Relaxed structures from a DFT study of SiMe3Cl adsorbed on a free monolayer of WS2

They can include metastable forms and reference structures, such as a clean host or a free molecule. Learned potentials proposed many of the starting structures, and made any amorphous part.

A slab (C3ClH9S32SiW16), relaxed in r2SCAN+rVV10 with the first atom held:
62
Lattice="12.6823 0 0 -6.3411 10.9832 0 0 0 24" pbc="T T F"
S 1.585 0.915 5
S 4.758 0.916 4.998
S 7.93 0.917 4.999
S 11.1 0.917 5
S 0.002 3.661 4.999
S 3.173 3.662 4.998
S 6.345 3.662 4.998
S 9.514 3.662 5
S -1.584 6.408 4.999
S 1.588 6.408 4.998
S 4.759 6.409 4.998
S 7.929 6.408 5
S -3.169 9.153 5
S 0.002 9.154 4.998
S 3.174 9.155 4.999
S 6.344 9.154 5
W 0.002 1.832 6.564
W 3.172 1.83 6.56
W 6.344 1.832 6.56
W 9.515 1.832 6.562
W -1.583 4.577 6.561
W 1.586 4.578 6.56
W 4.76 4.578 6.559
W 7.929 4.577 6.562
W -3.168 7.323 6.563
W 0.002 7.324 6.56
W 3.174 7.324 6.56
W 6.344 7.324 6.562
W -4.753 10.069 6.562
W -1.583 10.068 6.561
W 1.588 10.069 6.561
W 4.759 10.07 6.562
S 1.587 0.915 8.124
S 4.76 0.915 8.122
S 7.929 0.917 8.123
S 11.099 0.916 8.126
S 0.001 3.663 8.124
S 3.175 3.663 8.119
S 6.343 3.662 8.123
S 9.515 3.662 8.125
S -1.582 6.408 8.124
S 1.588 6.41 8.121
S 4.758 6.408 8.123
S 7.929 6.408 8.125
S -3.168 9.154 8.125
S 0.002 9.154 8.123
S 3.173 9.154 8.123
S 6.343 9.154 8.125
H 3.184 1.897 10.505
H 1.646 4.582 10.491
Cl -0.05 1.826 11.379
C 3.123 1.881 11.595
C 1.587 4.547 11.58
H 3.11 0.838 11.915
H 0.672 5.059 11.883
H 4.033 2.346 11.985
H 2.439 5.106 11.977
Si 1.615 2.791 12.188
C 1.451 2.708 14.038
H 1.418 1.674 14.384
H 0.541 3.207 14.375
H 2.303 3.198 14.517

A slab (C3ClH9S32SiW16), relaxed in r2SCAN+rVV10 with the first atom held:
62
Lattice="12.6823 0 0 -6.3411 10.9832 0 0 0 24" pbc="T T F"
S 1.585 0.915 5
S 4.756 0.914 5
S 7.927 0.914 5
S 11.099 0.914 4.999
S 0.001 3.659 5.002
S 3.171 3.66 5.001
S 6.342 3.66 5.001
S 9.513 3.66 5
S -1.585 6.406 5
S 1.586 6.405 5
S 4.757 6.406 5.001
S 7.927 6.406 5.001
S -3.17 9.152 5
S 0.001 9.152 5
S 3.171 9.152 5
S 6.342 9.151 5
W 0.001 1.828 6.565
W 3.17 1.829 6.562
W 6.342 1.829 6.563
W 9.513 1.829 6.561
W -1.585 4.575 6.563
W 1.586 4.575 6.563
W 4.757 4.575 6.563
W 7.927 4.575 6.563
W -3.171 7.322 6.562
W 0.001 7.322 6.561
W 3.172 7.321 6.563
W 6.342 7.321 6.564
W -4.755 10.068 6.562
W -1.585 10.067 6.562
W 1.586 10.067 6.562
W 4.757 10.067 6.562
S 1.587 0.913 8.125
S 4.756 0.914 8.125
S 7.928 0.914 8.125
S 11.096 0.913 8.125
S 0.001 3.659 8.124
S 3.172 3.658 8.125
S 6.342 3.66 8.125
S 9.511 3.658 8.125
S -1.584 6.408 8.124
S 1.585 6.408 8.124
S 4.756 6.406 8.126
S 7.927 6.406 8.126
S -3.171 9.152 8.125
S 0.001 9.152 8.124
S 3.172 9.152 8.125
S 6.342 9.153 8.125
H -1.548 4.625 10.556
H 1.544 4.624 10.564
Cl -0.005 1.749 11.361
C -1.544 4.52 11.643
C 1.534 4.52 11.65
H 2.43 3.969 11.943
H 10.24 3.97 11.93
H -1.605 5.522 12.075
H 1.593 5.522 12.083
Si -0.007 3.651 12.221
C -0.012 3.41 14.064
H -0.896 2.856 14.385
H 0.87 2.855 14.39
H -0.013 4.375 14.576

A slab (C3ClH9S32SiW16), relaxed in r2SCAN+rVV10 with the first atom held:
62
Lattice="12.6823 0 0 -6.3411 10.9832 0 0 0 24" pbc="T T F"
S 1.585 0.915 5
S 4.756 0.914 5
S 7.927 0.915 5
S 11.098 0.915 5.001
S 0 3.661 5.003
S 3.17 3.662 5
S 6.342 3.662 5
S 9.513 3.662 5.002
S -1.585 6.407 5.004
S 1.585 6.407 5.003
S 4.756 6.407 5
S 7.928 6.407 5.002
S -3.171 9.153 5.003
S 0 9.152 5.003
S 3.171 9.153 5.002
S 6.342 9.154 5.001
W 0.001 1.83 6.565
W 3.171 1.831 6.561
W 6.341 1.831 6.562
W 9.512 1.831 6.562
W -1.585 4.576 6.566
W 1.586 4.576 6.565
W 4.756 4.576 6.562
W 7.927 4.576 6.564
W -3.17 7.323 6.566
W 0 7.322 6.566
W 3.171 7.321 6.563
W 6.341 7.322 6.562
W -4.756 10.069 6.565
W -1.585 10.068 6.565
W 1.584 10.069 6.563
W 4.757 10.069 6.565
S 1.589 0.917 8.125
S 4.755 0.917 8.125
S 7.925 0.917 8.124
S 11.097 0.917 8.125
S 0.001 3.66 8.128
S 3.172 3.66 8.125
S 6.341 3.661 8.125
S 9.511 3.66 8.127
S -1.585 6.407 8.128
S 1.587 6.406 8.128
S 4.757 6.405 8.124
S 7.925 6.407 8.127
S -3.171 9.154 8.129
S 0 9.154 8.128
S 3.17 9.152 8.124
S 6.343 9.151 8.125
H 4.711 8.278 10.594
H 3.206 10.956 10.596
Cl 0.153 0.056 11.335
C 9.67 0.044 11.678
C 4.835 8.345 11.676
H 9.72 1.102 11.941
H 5.764 7.836 11.94
H 4.006 7.803 12.141
H 2.436 10.601 12.144
Si 4.851 10.117 12.235
C 5.095 10.254 14.072
H 11.492 0.315 14.385
H 6.016 9.759 14.384
H 4.262 9.786 14.604

A slab (C3ClH9S32SiW16), relaxed in r2SCAN+rVV10 with the first atom held:
62
Lattice="12.6823 0 0 -6.3411 10.9832 0 0 0 24" pbc="T T F"
S 1.585 0.915 5
S 4.755 0.915 5
S 7.926 0.916 4.999
S 11.097 0.916 4.998
S -0.001 3.66 4.997
S 3.169 3.659 4.997
S 6.34 3.66 4.997
S 9.512 3.66 4.998
S -1.586 6.407 4.999
S 1.584 6.408 4.997
S 4.754 6.408 4.995
S 7.927 6.408 4.997
S -3.171 9.153 5
S -0.001 9.153 4.999
S 3.169 9.153 4.997
S 6.342 9.154 4.997
W -0.001 1.831 6.562
W 3.17 1.831 6.562
W 6.341 1.831 6.562
W 9.512 1.83 6.562
W -1.585 4.576 6.561
W 1.584 4.576 6.558
W 4.754 4.577 6.558
W 7.925 4.577 6.558
W -3.171 7.322 6.561
W 0 7.322 6.561
W 3.17 7.322 6.559
W 6.34 7.323 6.558
W -4.756 10.068 6.562
W -1.586 10.068 6.563
W 1.585 10.068 6.561
W 4.755 10.069 6.559
S 1.584 0.916 8.125
S 4.756 0.916 8.125
S 7.927 0.914 8.124
S 11.097 0.913 8.123
S 0.002 3.662 8.123
S 3.169 3.663 8.122
S 6.339 3.664 8.12
S 9.51 3.662 8.12
S -1.584 6.407 8.124
S 1.585 6.406 8.122
S 4.755 6.407 8.12
S 7.923 6.407 8.12
S -3.172 9.152 8.125
S 0 9.152 8.124
S 3.171 9.152 8.122
S 6.339 9.152 8.122
H 7.852 2.861 10.594
H 9.369 5.545 10.601
Cl -1.558 2.789 11.377
C 7.957 2.801 11.679
C 9.464 5.484 11.686
H 8.003 1.745 11.953
H -2.297 5.995 11.972
H 7.055 3.23 12.126
H 8.622 6.026 12.126
Si 9.47 3.714 12.252
C 9.688 3.586 14.094
H 9.739 2.544 14.412
H -2.079 4.084 14.417
H 8.846 4.056 14.61
